Relaxed structures from a DFT study of an adatom of Mo on the S face on free-standing monolayer MoSSe (Janus 2H)

They can include metastable forms and reference structures, such as a clean host or a free molecule. Learned potentials proposed many of the starting structures, and made any amorphous part.

A slab (Mo37S36Se36, charge +2, net moment 4 μB), relaxed in r2SCAN+rVV10:
109
Lattice="19.4219 0 0 -9.7109 16.8198 0 0 0 19" pbc="T T F"
Se 6.47 1.874 7.128
Se 9.715 1.874 7.129
Se 4.852 4.672 7.137
Se 8.092 4.673 7.122
Se 11.331 4.672 7.136
Se -3.24 7.469 7.14
Se 0.005 7.468 7.142
Se 3.238 7.468 7.13
Se 6.473 7.47 7.116
Se 9.71 7.471 7.115
Se 12.946 7.468 7.128
Se -4.857 10.276 7.113
Se -1.617 10.274 7.118
Se 1.621 10.275 7.116
Se 4.857 10.273 7.113
Se 8.092 10.272 7.111
Se 11.328 10.273 7.11
Se -6.477 13.082 7.115
Se -3.238 13.085 7.113
Se 0.004 13.085 7.114
Se 3.241 13.082 7.119
Se 6.476 13.077 7.125
Se 9.709 13.077 7.123
Se -8.102 15.887 7.149
Se -4.865 15.895 7.128
Se -1.617 15.892 7.12
Se 1.63 15.895 7.132
Se 8.092 15.878 7.146
Se -0.002 1.872 7.208
Se 3.224 1.881 7.162
Se 12.962 1.881 7.165
Se 16.188 1.872 7.212
Se -1.618 4.671 7.193
Se 1.619 4.667 7.167
Se 14.565 4.668 7.163
Se 4.868 15.887 7.155
Mo 3.233 -0.001 8.838
Mo 6.474 0.003 8.816
Mo 9.712 0.003 8.817
Mo 12.953 0 8.843
Mo 4.863 2.807 8.835
Mo 8.092 2.807 8.818
Mo 11.321 2.808 8.836
Mo 3.247 5.613 8.842
Mo 6.477 5.609 8.818
Mo 9.707 5.61 8.818
Mo 12.938 5.614 8.841
Mo -1.618 8.414 8.824
Mo 1.625 8.416 8.822
Mo 4.86 8.409 8.812
Mo 8.092 8.407 8.807
Mo 11.324 8.41 8.81
Mo 14.559 8.417 8.819
Mo -3.239 11.215 8.805
Mo 0.002 11.215 8.807
Mo 3.24 11.21 8.808
Mo 6.475 11.203 8.809
Mo 9.71 11.203 8.807
Mo 12.945 11.21 8.804
Mo -4.858 14.015 8.809
Mo -1.618 14.018 8.806
Mo 1.622 14.015 8.812
Mo 4.856 14.002 8.825
Mo 8.093 13.996 8.831
Mo 11.33 14.002 8.821
Mo -1.616 2.811 8.879
Mo 1.631 2.821 8.885
Mo 14.552 2.83 8.887
Mo 0.017 5.623 8.864
Mo 16.166 5.623 8.86
Mo 6.497 16.778 8.869
Mo 9.695 16.782 8.863
S 6.485 1.867 10.346
S 9.699 1.867 10.347
S 8.092 4.676 10.342
S 3.25 7.493 10.349
S 6.479 7.48 10.337
S 9.706 7.48 10.336
S 12.934 7.495 10.346
S -4.859 10.29 10.332
S -1.619 10.291 10.334
S 1.622 10.289 10.335
S 4.858 10.276 10.334
S 8.093 10.269 10.332
S 11.328 10.276 10.331
S -6.468 13.07 10.335
S -3.236 13.082 10.329
S -0.001 13.082 10.33
S 3.232 13.069 10.339
S 6.471 13.053 10.345
S 9.717 13.053 10.343
S -4.848 15.877 10.343
S -1.618 15.882 10.335
S 1.611 15.878 10.346
S 0.04 1.811 10.426
S 16.163 1.829 10.407
S 3.27 1.864 10.369
S 12.915 1.867 10.37
S 1.644 4.701 10.385
S 4.875 4.68 10.356
S 11.309 4.682 10.355
S 14.54 4.708 10.386
S -1.623 4.753 10.414
S -3.25 7.512 10.356
S 0.011 7.512 10.358
S -8.079 15.85 10.359
S 4.845 15.85 10.362
S 8.098 15.826 10.385
Mo 17.79 2.747 11.89

A slab (Mo37S36Se36, charge +2), relaxed in r2SCAN+rVV10:
109
Lattice="19.4219 0 0 -9.7109 16.8198 0 0 0 19" pbc="T T F"
Se 0.031 1.85 7.226
Se 3.25 1.87 7.235
Se 6.479 1.871 7.224
Se 9.708 1.871 7.226
Se 12.936 1.87 7.238
Se 16.153 1.851 7.228
Se -1.619 4.709 7.227
Se 1.626 4.676 7.233
Se 4.86 4.677 7.23
Se 8.094 4.676 7.225
Se 11.327 4.676 7.233
Se 14.56 4.676 7.236
Se -3.244 7.485 7.238
Se 0.008 7.485 7.236
Se 3.243 7.476 7.23
Se 6.478 7.476 7.224
Se 9.71 7.476 7.226
Se 12.943 7.475 7.233
Se -4.859 10.28 7.225
Se -1.618 10.278 7.227
Se 1.623 10.281 7.224
Se 4.86 10.277 7.224
Se 8.093 10.275 7.225
Se 11.326 10.276 7.226
Se -6.474 13.077 7.224
Se -3.237 13.081 7.222
Se 0.001 13.081 7.222
Se 3.238 13.078 7.224
Se 6.476 13.077 7.231
Se 9.709 13.076 7.231
Se -8.088 15.874 7.235
Se -4.855 15.885 7.226
Se -1.618 15.886 7.222
Se 1.62 15.886 7.227
Se 4.851 15.874 7.237
Se 8.092 15.877 7.234
Mo 3.24 -0.002 8.924
Mo 6.475 0.001 8.916
Mo 9.71 0.001 8.917
Mo -1.618 2.803 8.855
Mo 1.637 2.818 8.94
Mo 4.867 2.807 8.923
Mo 8.093 2.807 8.919
Mo 11.319 2.807 8.926
Mo 14.548 2.818 8.943
Mo 0.023 5.615 8.94
Mo 3.244 5.61 8.93
Mo 6.478 5.611 8.92
Mo 9.708 5.611 8.922
Mo 12.942 5.61 8.934
Mo 16.163 5.615 8.942
Mo -1.618 8.413 8.926
Mo 1.628 8.417 8.923
Mo 4.862 8.41 8.92
Mo 8.093 8.409 8.92
Mo 11.324 8.41 8.922
Mo 14.558 8.417 8.926
Mo -3.239 11.213 8.917
Mo 0.002 11.213 8.916
Mo 3.241 11.211 8.917
Mo 6.477 11.207 8.92
Mo 9.709 11.207 8.921
Mo 12.945 11.211 8.919
Mo -4.856 14.014 8.916
Mo -1.618 14.016 8.914
Mo 1.62 14.014 8.917
Mo 4.854 14.004 8.924
Mo 8.093 14.008 8.931
Mo 11.332 14.005 8.923
Mo 3.235 16.818 8.927
Mo 6.478 16.796 8.942
Mo 9.708 16.796 8.94
S -0.018 1.879 10.412
S 3.261 1.868 10.447
S 6.482 1.868 10.443
S 9.702 1.868 10.445
S 16.205 1.879 10.413
S -1.617 4.651 10.413
S 4.869 4.676 10.447
S 8.092 4.675 10.445
S -3.247 7.496 10.449
S 0.012 7.497 10.448
S 3.248 7.484 10.447
S 6.478 7.477 10.445
S 9.707 7.478 10.447
S -4.859 10.287 10.445
S -1.618 10.285 10.443
S 1.623 10.286 10.443
S 4.858 10.277 10.443
S 8.093 10.274 10.445
S 11.327 10.277 10.445
S -6.469 13.075 10.444
S -3.236 13.083 10.439
S -0.001 13.082 10.439
S 3.233 13.074 10.444
S 6.472 13.068 10.448
S 9.714 13.068 10.448
S -8.079 15.865 10.447
S -4.85 15.882 10.442
S -1.619 15.884 10.439
S 1.613 15.881 10.444
S 4.843 15.864 10.449
S 12.925 1.867 10.45
S 1.639 4.683 10.461
S 11.316 4.676 10.451
S 14.548 4.683 10.465
S 12.938 7.485 10.451
S 8.093 15.862 10.462
Mo -1.616 2.802 11.778

A slab (Mo37S36Se36, charge +2, net moment 2 μB), relaxed in r2SCAN+rVV10:
109
Lattice="19.4219 0 0 -9.7109 16.8198 0 0 0 19" pbc="T T F"
Se 0.004 1.869 7.216
Se 3.229 1.877 7.197
Se 6.472 1.873 7.171
Se 9.714 1.874 7.171
Se 12.956 1.879 7.198
Se 16.178 1.868 7.215
Se -1.619 4.686 7.21
Se 1.625 4.669 7.191
Se 4.856 4.673 7.176
Se 8.094 4.673 7.166
Se 11.332 4.673 7.18
Se 14.564 4.669 7.199
Se -3.244 7.469 7.187
Se 0.008 7.472 7.182
Se 3.242 7.47 7.169
Se 6.477 7.472 7.159
Se 9.712 7.472 7.161
Se 12.946 7.469 7.174
Se -4.858 10.277 7.161
Se -1.619 10.273 7.164
Se 1.622 10.278 7.157
Se 4.859 10.274 7.154
Se 8.094 10.273 7.154
Se 11.329 10.274 7.157
Se -6.476 13.082 7.161
Se -3.239 13.084 7.159
Se 0.002 13.084 7.158
Se 3.239 13.081 7.157
Se 6.477 13.077 7.162
Se 9.711 13.077 7.164
Se -8.098 15.887 7.186
Se -4.864 15.893 7.173
Se -1.619 15.891 7.164
Se 1.627 15.893 7.17
Se 4.861 15.884 7.182
Se 8.095 15.876 7.172
Mo 0.003 11.213 8.85
Mo 3.242 11.211 8.848
Mo 6.477 11.205 8.849
Mo 3.232 0.002 8.878
Mo 6.473 0.002 8.86
Mo 9.712 0.002 8.86
Mo 12.953 0.001 8.876
Mo -1.62 2.809 8.867
Mo 1.624 2.826 8.911
Mo 4.862 2.808 8.874
Mo 8.093 2.807 8.862
Mo 11.323 2.808 8.876
Mo 14.559 2.821 8.915
Mo 0.033 5.613 8.894
Mo 3.247 5.612 8.879
Mo 6.479 5.61 8.86
Mo 9.708 5.61 8.862
Mo 12.94 5.611 8.884
Mo 16.159 5.614 8.902
Mo -1.617 8.41 8.868
Mo 1.63 8.418 8.861
Mo 4.862 8.41 8.853
Mo 8.093 8.408 8.851
Mo 11.325 8.41 8.857
Mo 14.558 8.417 8.866
Mo -3.239 11.213 8.852
Mo 9.71 11.206 8.851
Mo 12.945 11.212 8.852
Mo -4.858 14.016 8.855
Mo -1.618 14.017 8.851
Mo 1.622 14.015 8.852
Mo 4.857 14.004 8.858
Mo 8.093 14.002 8.867
Mo 11.328 14.005 8.861
Mo 6.5 16.787 8.885
Mo 9.685 16.792 8.89
S 0 1.846 10.446
S 16.183 1.835 10.437
S 3.259 1.869 10.405
S 6.483 1.868 10.389
S 9.702 1.867 10.389
S 12.924 1.865 10.406
S -1.61 4.706 10.411
S 1.647 4.694 10.422
S 4.874 4.68 10.395
S 8.093 4.676 10.386
S 11.312 4.679 10.398
S 14.541 4.691 10.425
S -3.249 7.506 10.396
S 0.017 7.504 10.391
S 3.252 7.492 10.388
S 6.48 7.481 10.38
S 9.706 7.48 10.381
S 12.935 7.491 10.392
S -4.86 10.29 10.38
S -1.617 10.287 10.379
S 1.625 10.289 10.377
S 4.86 10.278 10.374
S 8.093 10.273 10.375
S 11.326 10.278 10.377
S -6.472 13.074 10.38
S -3.236 13.082 10.375
S 0.001 13.081 10.373
S 3.236 13.073 10.377
S 6.471 13.061 10.381
S 9.714 13.061 10.383
S 8.092 15.842 10.414
S -8.091 15.861 10.393
S -4.852 15.88 10.386
S -1.618 15.882 10.38
S 1.616 15.878 10.385
S 4.853 15.858 10.389
Mo 17.799 2.8 11.846

A slab (Mo37S36Se36, net moment 4 μB), relaxed in r2SCAN+rVV10:
109
Lattice="19.4219 0 0 -9.7109 16.8198 0 0 0 19" pbc="T T F"
Se 6.479 1.871 7.24
Se 9.72 1.871 7.241
Se 4.86 4.674 7.24
Se 8.1 4.676 7.239
Se -0.006 7.47 7.246
Se 3.238 7.479 7.236
Se 6.481 7.481 7.241
Se -1.624 10.275 7.242
Se 1.616 10.278 7.237
Se 4.858 10.283 7.245
Se -3.244 13.079 7.246
Se -0.001 13.08 7.238
Se -1.615 15.883 7.236
Se 1.624 15.884 7.245
Se 16.188 1.845 7.316
Se -0.003 1.872 7.31
Se 3.241 1.87 7.255
Se 12.961 1.869 7.268
Se -1.625 4.657 7.277
Se 1.619 4.676 7.252
Se 11.337 4.673 7.252
Se 14.571 4.66 7.272
Se -3.241 7.469 7.255
Se 9.716 7.481 7.252
Se 12.947 7.474 7.257
Se -4.863 10.277 7.255
Se 8.099 10.289 7.268
Se 11.322 10.288 7.272
Se -6.49 13.083 7.277
Se 3.243 13.085 7.254
Se 6.485 13.097 7.296
Se 9.693 13.095 7.316
Se -8.09 15.88 7.31
Se -4.852 15.883 7.252
Se 4.875 15.887 7.296
Se 8.124 15.903 7.409
Mo 6.488 0 8.932
Mo 9.71 -0.001 8.929
Mo 4.869 2.81 8.937
Mo 8.099 2.805 8.929
Mo 11.328 2.804 8.943
Mo 0.003 5.613 8.949
Mo 3.244 5.618 8.932
Mo 6.479 5.61 8.929
Mo 9.713 5.607 8.937
Mo -4.855 8.41 8.947
Mo -1.62 8.411 8.938
Mo 1.617 8.411 8.929
Mo 4.854 8.409 8.929
Mo 8.093 8.407 8.943
Mo -3.236 11.21 8.938
Mo -0.003 11.211 8.929
Mo 3.229 11.208 8.935
Mo -4.848 14.015 8.949
Mo -1.618 14.014 8.929
Mo 1.611 14.012 8.935
Mo 0.065 0.037 9.013
Mo 3.278 0.011 8.96
Mo 1.649 2.832 8.96
Mo 14.56 2.804 8.98
Mo 17.785 2.818 8.993
Mo -3.238 5.614 8.959
Mo 12.947 5.607 8.95
Mo 11.331 8.408 8.95
Mo -6.467 11.208 8.959
Mo 6.462 11.199 8.956
Mo 9.709 11.206 8.98
Mo 4.837 14.005 8.975
Mo 8.069 13.985 9.04
Mo 11.333 13.992 8.993
Mo 3.219 16.816 8.956
Mo 6.436 16.814 9.04
S 3.269 1.887 10.472
S 6.488 1.872 10.454
S 9.707 1.866 10.456
S 12.927 1.868 10.481
S 16.167 1.889 10.525
S 0.031 1.958 10.544
S -1.618 4.705 10.489
S 1.638 4.706 10.47
S 4.866 4.682 10.454
S 8.093 4.672 10.454
S 11.324 4.672 10.466
S 14.56 4.686 10.484
S -3.235 7.487 10.472
S 0.003 7.486 10.461
S 3.238 7.483 10.453
S 6.47 7.472 10.456
S 9.709 7.469 10.466
S 12.949 7.475 10.472
S -4.844 10.274 10.472
S -1.615 10.28 10.459
S 1.611 10.275 10.454
S 4.838 10.262 10.463
S 8.081 10.26 10.481
S 11.338 10.265 10.484
S 6.422 13.025 10.509
S -6.445 13.065 10.489
S -3.225 13.078 10.462
S -0.006 13.077 10.454
S 3.208 13.065 10.472
S 9.72 13.056 10.525
S -7.999 15.867 10.544
S -4.816 15.884 10.471
S -1.611 15.882 10.453
S 1.596 15.877 10.463
S 4.781 15.868 10.509
S 7.778 15.703 10.803
Mo 9.566 16.736 11.764

A slab (Mo37S36Se36, net moment 4 μB), relaxed in r2SCAN+rVV10:
109
Lattice="19.4219 0 0 -9.7109 16.8198 0 0 0 19" pbc="T T F"
Se 3.237 1.868 7.243
Se 6.469 1.869 7.211
Se 9.711 1.87 7.195
Se 12.953 1.869 7.211
Se 16.186 1.867 7.243
Se -1.616 4.656 7.231
Se 1.616 4.656 7.231
Se 4.854 4.668 7.211
Se 8.092 4.671 7.195
Se 11.331 4.671 7.196
Se 14.569 4.667 7.211
Se -3.236 7.472 7.197
Se 0 7.467 7.203
Se 3.237 7.472 7.197
Se 6.475 7.475 7.195
Se 9.711 7.476 7.196
Se 12.947 7.474 7.195
Se -4.858 10.28 7.197
Se -1.619 10.278 7.191
Se 1.62 10.278 7.191
Se 4.858 10.28 7.198
Se 8.095 10.283 7.211
Se 11.327 10.282 7.211
Se -6.486 13.092 7.232
Se -3.244 13.086 7.204
Se 0 13.083 7.191
Se 3.244 13.086 7.204
Se 6.486 13.091 7.232
Se 9.711 13.083 7.243
Se -4.87 15.891 7.232
Se -1.621 15.886 7.197
Se 1.622 15.886 7.198
Se 4.87 15.89 7.232
Se 0.001 1.824 7.332
Se -8.131 15.907 7.333
Se 8.131 15.906 7.332
Mo 9.711 0 8.886
Mo 4.867 2.81 8.916
Mo 8.098 2.805 8.89
Mo 11.325 2.805 8.89
Mo 14.556 2.809 8.917
Mo -3.24 5.618 8.902
Mo 0 5.615 8.915
Mo 3.24 5.618 8.901
Mo 6.478 5.61 8.89
Mo 9.711 5.606 8.885
Mo 12.944 5.609 8.89
Mo -4.855 8.409 8.886
Mo -1.618 8.413 8.886
Mo 1.619 8.413 8.886
Mo 4.856 8.409 8.886
Mo 8.092 8.404 8.89
Mo 11.331 8.404 8.89
Mo -6.465 11.204 8.902
Mo -3.233 11.211 8.886
Mo 0 11.213 8.881
Mo 3.234 11.211 8.886
Mo 6.465 11.204 8.902
Mo 9.711 11.2 8.917
Mo -4.848 14.012 8.915
Mo -1.615 14.014 8.886
Mo 1.615 14.014 8.886
Mo 4.848 14.011 8.915
Mo -3.225 16.816 8.902
Mo 3.225 16.816 8.902
Mo 3.279 0.026 8.955
Mo 16.143 0.024 8.955
Mo 1.662 2.826 8.954
Mo 17.761 2.826 8.954
Mo 8.094 13.966 8.955
Mo 11.328 13.967 8.955
Mo -0.001 0 9.08
S 6.495 1.87 10.423
S 9.711 1.867 10.411
S 12.927 1.87 10.423
S -1.633 4.716 10.446
S 1.634 4.716 10.446
S 4.868 4.69 10.423
S 8.097 4.674 10.41
S 11.325 4.674 10.41
S 14.555 4.689 10.423
S -3.239 7.489 10.414
S 0 7.494 10.418
S 3.239 7.489 10.414
S 6.473 7.476 10.411
S 9.711 7.47 10.41
S 12.949 7.475 10.411
S -4.844 10.269 10.414
S -1.615 10.28 10.407
S 1.615 10.28 10.407
S 4.844 10.269 10.414
S 8.084 10.259 10.423
S 11.339 10.259 10.423
S -6.443 13.046 10.447
S 6.443 13.046 10.447
S -3.22 13.072 10.418
S 0 13.077 10.408
S 3.22 13.072 10.418
S -4.809 15.876 10.446
S -1.605 15.88 10.414
S 1.605 15.88 10.414
S 4.809 15.876 10.446
S 3.278 1.893 10.469
S 16.145 1.891 10.468
S 9.711 13.034 10.469
S 0 2.019 10.558
S -7.96 15.809 10.561
S 7.963 15.81 10.557
Mo 0.002 -0.001 11.809

A slab (Mo37S36Se36, net moment 6 μB), relaxed in r2SCAN+rVV10:
109
Lattice="19.4219 0 0 -9.7109 16.8198 0 0 0 19" pbc="T T F"
Se 0.001 1.864 7.095
Se 3.237 1.867 7.086
Se 6.474 1.869 7.077
Se 9.711 1.869 7.078
Se 12.948 1.867 7.086
Se 16.184 1.864 7.095
Se -1.618 4.668 7.083
Se 1.619 4.671 7.081
Se 4.856 4.672 7.078
Se 8.093 4.672 7.077
Se 11.329 4.672 7.078
Se 14.567 4.671 7.081
Se -3.237 7.475 7.078
Se 0.001 7.475 7.078
Se 3.238 7.476 7.081
Se 6.476 7.476 7.086
Se 9.71 7.476 7.086
Se 12.948 7.476 7.081
Se -4.859 10.28 7.083
Se -1.618 10.279 7.078
Se 1.622 10.28 7.083
Se 4.86 10.28 7.095
Se 8.093 10.276 7.096
Se 11.325 10.28 7.095
Se -6.477 13.085 7.095
Se -3.237 13.082 7.081
Se 0.001 13.082 7.081
Se 3.241 13.085 7.095
Se 6.481 13.086 7.127
Se 9.705 13.085 7.129
Se -8.09 15.886 7.095
Se -4.857 15.886 7.086
Se -1.618 15.886 7.078
Se 1.62 15.886 7.086
Se 4.854 15.886 7.096
Se 8.092 15.878 7.128
Mo 0.023 0.007 8.796
Mo 3.242 0.003 8.783
Mo 6.478 0.001 8.77
Mo 9.707 0.001 8.77
Mo 12.943 0.003 8.783
Mo 16.163 0.008 8.797
Mo -1.618 2.807 8.783
Mo 1.622 2.809 8.777
Mo 4.859 2.806 8.77
Mo 8.093 2.803 8.768
Mo 11.326 2.806 8.77
Mo 14.564 2.809 8.777
Mo -3.236 5.608 8.771
Mo 0 5.608 8.771
Mo 3.239 5.605 8.77
Mo 6.473 5.602 8.77
Mo 9.712 5.602 8.77
Mo 12.946 5.605 8.77
Mo -4.853 8.409 8.771
Mo -1.618 8.41 8.768
Mo 1.617 8.409 8.771
Mo 4.852 8.404 8.777
Mo 8.093 8.404 8.783
Mo 11.334 8.404 8.777
Mo -6.471 11.211 8.784
Mo -3.236 11.212 8.771
Mo -0.001 11.211 8.771
Mo 3.234 11.211 8.783
Mo 6.478 11.189 8.797
Mo 9.707 11.189 8.797
Mo -8.073 14.032 8.797
Mo -4.849 14.015 8.777
Mo -1.618 14.018 8.77
Mo 1.612 14.016 8.777
Mo 4.838 14.031 8.797
Mo 8.092 14.017 8.814
S 0.008 1.887 10.307
S 3.245 1.877 10.298
S 6.477 1.87 10.292
S 9.708 1.87 10.292
S 12.941 1.877 10.298
S 16.178 1.888 10.308
S -1.618 4.68 10.297
S 1.62 4.678 10.295
S 4.856 4.672 10.294
S 8.093 4.669 10.292
S 11.329 4.672 10.294
S 14.565 4.678 10.295
S -3.235 7.476 10.293
S -0.001 7.476 10.293
S 3.232 7.471 10.295
S 6.47 7.464 10.298
S 9.715 7.464 10.298
S 12.953 7.471 10.295
S -4.848 10.274 10.297
S -1.618 10.277 10.293
S 1.612 10.274 10.297
S 4.843 10.262 10.308
S 8.093 10.253 10.319
S 11.342 10.262 10.308
S -6.453 13.079 10.308
S -3.23 13.08 10.295
S -0.006 13.08 10.295
S 3.217 13.079 10.308
S -8.07 15.898 10.319
S -4.844 15.887 10.298
S -1.618 15.886 10.294
S 1.607 15.888 10.298
S 4.834 15.898 10.319
S 6.424 13.053 10.365
S 9.762 13.053 10.364
S 8.093 15.944 10.365
Mo 8.094 14.016 11.923

A slab (Mo37S36Se36, net moment 4 μB), relaxed in r2SCAN+rVV10:
109
Lattice="19.4219 0 0 -9.7109 16.8198 0 0 0 19" pbc="T T F"
Se 3.246 1.854 7.297
Se 6.479 1.861 7.27
Se 9.716 1.863 7.274
Se 12.957 1.863 7.312
Se 1.611 4.685 7.295
Se 4.856 4.671 7.262
Se 8.099 4.67 7.259
Se 11.34 4.669 7.278
Se 14.579 4.67 7.319
Se -3.231 7.457 7.31
Se -0.008 7.462 7.302
Se 3.233 7.482 7.268
Se 6.476 7.479 7.257
Se 9.718 7.478 7.265
Se 12.957 7.476 7.284
Se -4.854 10.279 7.292
Se -1.622 10.273 7.291
Se 1.613 10.28 7.28
Se 4.852 10.284 7.271
Se 8.096 10.286 7.275
Se 11.336 10.283 7.283
Se -6.487 13.096 7.311
Se -3.244 13.083 7.293
Se 0 13.082 7.286
Se 3.243 13.091 7.296
Se 6.471 13.088 7.307
Se 9.719 13.09 7.316
Se -4.872 15.886 7.304
Se -1.62 15.881 7.282
Se 1.631 15.886 7.298
Se -0.01 1.861 7.428
Se 16.205 1.86 7.429
Se -1.616 4.626 7.379
Se -8.133 15.912 7.383
Se 4.884 15.901 7.358
Se 8.094 15.901 7.425
Mo 6.48 5.609 8.947
Mo 3.255 0.006 9.021
Mo 6.479 -0.001 8.974
Mo 9.707 -0.002 8.973
Mo 1.684 2.842 8.991
Mo 4.876 2.809 8.965
Mo 8.096 2.804 8.956
Mo 11.317 2.803 8.977
Mo 14.522 2.824 9.025
Mo -3.242 5.614 9.028
Mo 0.013 5.62 9.019
Mo 3.251 5.621 8.964
Mo 9.711 5.608 8.955
Mo 12.941 5.615 8.983
Mo -4.855 8.412 8.984
Mo -1.617 8.413 8.992
Mo 1.621 8.414 8.972
Mo 4.858 8.411 8.954
Mo 8.094 8.407 8.954
Mo 11.33 8.409 8.966
Mo -6.472 11.212 8.984
Mo -3.236 11.213 8.982
Mo -0.001 11.213 8.976
Mo 3.234 11.209 8.971
Mo 6.467 11.198 8.973
Mo 9.715 11.199 8.98
Mo -4.852 14.016 8.994
Mo -1.619 14.015 8.977
Mo 1.613 14.013 8.983
Mo 4.845 14.004 9.014
Mo 8.087 13.961 9.02
Mo 11.332 14.007 9.028
Mo 3.223 16.815 9.016
Mo 19.417 0.002 9.125
Mo -1.61 2.809 9.127
Mo 6.445 16.797 9.112
S 3.296 1.893 10.518
S 6.49 1.875 10.488
S 9.696 1.871 10.492
S 12.894 1.874 10.528
S 1.668 4.713 10.517
S 4.876 4.684 10.479
S 8.092 4.676 10.474
S 11.311 4.679 10.493
S 14.532 4.706 10.534
S -3.24 7.498 10.525
S 0.012 7.5 10.518
S 3.251 7.486 10.486
S 6.477 7.472 10.473
S 9.706 7.472 10.48
S 12.938 7.485 10.5
S -4.854 10.279 10.507
S -1.616 10.286 10.506
S 1.619 10.278 10.496
S 4.85 10.263 10.489
S 8.089 10.258 10.49
S 11.332 10.264 10.499
S 6.451 13.028 10.525
S 9.721 13.031 10.532
S -6.457 13.068 10.525
S -3.229 13.08 10.507
S -0.005 13.078 10.502
S 3.217 13.061 10.512
S -4.829 15.883 10.52
S -1.618 15.885 10.498
S 1.592 15.876 10.514
S -1.613 4.722 10.578
S 4.796 15.849 10.572
S -8.053 15.867 10.577
S 16.052 1.904 10.67
S 0.178 1.988 10.702
S 8.046 15.734 10.67
Mo 17.88 0.953 11.743

A slab (Mo37S36Se36, net moment 2 μB), relaxed in r2SCAN+rVV10:
109
Lattice="19.4219 0 0 -9.7109 16.8198 0 0 0 19" pbc="T T F"
Se 3.234 1.846 7.35
Se 0.006 1.882 7.341
Se 6.461 1.868 7.303
Se 9.704 1.87 7.277
Se 12.948 1.87 7.279
Se 16.185 1.87 7.292
Se -1.617 4.677 7.294
Se 1.625 4.665 7.313
Se 4.852 4.662 7.306
Se 8.087 4.672 7.287
Se 11.325 4.674 7.276
Se 14.566 4.673 7.279
Se -3.237 7.481 7.275
Se 0.005 7.474 7.285
Se 3.241 7.473 7.291
Se 6.475 7.474 7.293
Se 9.708 7.478 7.29
Se 12.943 7.479 7.28
Se -4.859 10.285 7.287
Se -1.618 10.281 7.278
Se 1.624 10.278 7.281
Se 4.863 10.279 7.294
Se 8.101 10.284 7.312
Se 11.324 10.285 7.31
Se -6.491 13.097 7.341
Se -3.247 13.087 7.296
Se 0 13.082 7.277
Se 3.247 13.081 7.288
Se 6.495 13.084 7.322
Se -4.881 15.887 7.335
Se -1.626 15.885 7.283
Se 1.616 15.884 7.274
Se 4.858 15.883 7.294
Se 9.729 13.088 7.362
Se 8.099 15.876 7.358
Se -8.145 15.903 7.468
Mo 9.711 -0.001 8.967
Mo 12.936 -0.001 8.97
Mo 16.15 0.016 8.999
Mo 1.641 2.824 9.028
Mo 4.862 2.807 9.014
Mo 8.095 2.803 8.979
Mo 11.326 2.804 8.966
Mo 14.559 2.81 8.977
Mo 17.778 2.827 8.999
Mo -3.243 5.621 8.971
Mo -0.001 5.617 8.988
Mo 3.241 5.617 8.994
Mo 6.476 5.607 8.985
Mo 9.71 5.605 8.974
Mo 12.945 5.608 8.967
Mo -4.853 8.409 8.97
Mo -1.617 8.414 8.969
Mo 1.62 8.414 8.976
Mo 4.856 8.41 8.983
Mo 8.092 8.404 8.988
Mo 11.331 8.403 8.983
Mo -6.462 11.199 9
Mo -3.231 11.209 8.976
Mo 0.003 11.213 8.969
Mo 3.237 11.212 8.977
Mo 6.469 11.204 8.999
Mo 9.713 11.197 9.023
Mo -4.842 14.007 9.017
Mo -1.612 14.014 8.974
Mo 1.618 14.016 8.968
Mo 4.852 14.015 8.993
Mo 8.1 13.977 9.044
Mo -3.223 16.817 8.993
Mo 3.27 0.003 9.074
Mo 19.34 0.071 9.063
Mo 11.345 13.972 9.088
S 6.494 1.869 10.516
S 9.716 1.866 10.492
S 12.936 1.871 10.491
S 16.157 1.887 10.517
S -1.636 4.705 10.507
S 1.622 4.711 10.526
S 4.864 4.687 10.519
S 8.099 4.671 10.502
S 11.33 4.67 10.491
S 14.559 4.682 10.493
S -3.237 7.484 10.494
S -0.002 7.49 10.501
S 3.236 7.489 10.509
S 6.472 7.473 10.508
S 9.713 7.465 10.504
S 12.954 7.469 10.495
S -4.837 10.261 10.505
S -1.611 10.277 10.495
S 1.616 10.282 10.498
S 4.843 10.272 10.511
S 8.082 10.257 10.525
S 11.343 10.252 10.524
S -3.21 13.068 10.512
S 0.006 13.079 10.493
S 3.225 13.079 10.502
S 6.443 13.057 10.533
S -4.788 15.874 10.546
S -1.598 15.88 10.501
S 1.611 15.884 10.492
S 4.818 15.888 10.509
S 3.255 1.893 10.561
S -0.012 1.973 10.605
S -6.423 13.023 10.556
S 9.705 13.038 10.575
S 7.977 15.836 10.636
S -7.787 15.71 10.853
Mo -9.6 16.742 11.726
